Relaxed surfaces of NaN3Ta2 (P63/mmc)

Miller indices refer to the conventional cell with roughly a = 3.1 Å, c = 16.8 Å. A slab's termination, or an adsorbate's site, needn't be the most stable one. Unless it was free, the lattice is the bulk crystal's, which may come from another functional.

A (0001) slab (12 N, 4 Na and 8 Ta atoms), relaxed in r2SCAN:
24
Lattice="3.1646 0 0 0 5.4813 0 0 0 31.1512" pbc="T T F"
Na 0 0.032 7.587
N 0 1.808 9.233
N 1.582 4.601 9.164
Ta 0 3.643 10.134
Ta 1.582 0.932 10.199
N 1.582 2.761 11.506
N 0 5.471 11.518
Ta 0 3.658 12.812
Ta 1.582 0.914 12.852
N 1.582 4.568 13.842
N 0 1.831 13.854
Na 1.582 2.748 15.572
Na 0 5.474 15.579
N 1.582 0.91 17.297
N 0 3.654 17.309
Ta 0 1.826 18.299
Ta 1.582 4.564 18.339
N 1.582 2.751 19.634
N 0 5.461 19.645
Ta 0 1.808 20.953
Ta 1.582 4.579 21.017
N 1.582 0.932 21.918
N 0 3.621 21.987
Na 1.582 2.709 23.564

A (0001) slab (6 N, 2 Na and 4 Ta atoms), relaxed in r2SCAN with the first 4 atoms held:
12
Lattice="3.1646 0 0 -1.5823 2.7407 0 0 0 29.4217" pbc="T T F"
N 1.582 0.914 12.117
Na 0 0 13.846
N 0 1.827 15.576
Ta 1.582 0.914 16.584
N 1.582 0.914 7.523
Ta 0 1.827 8.333
N 0 0 9.77
Ta 0 1.827 11.076
N 0 0 17.914
Ta 1.582 0.914 19.23
N 0 1.827 20.27
Na 0 0 21.931
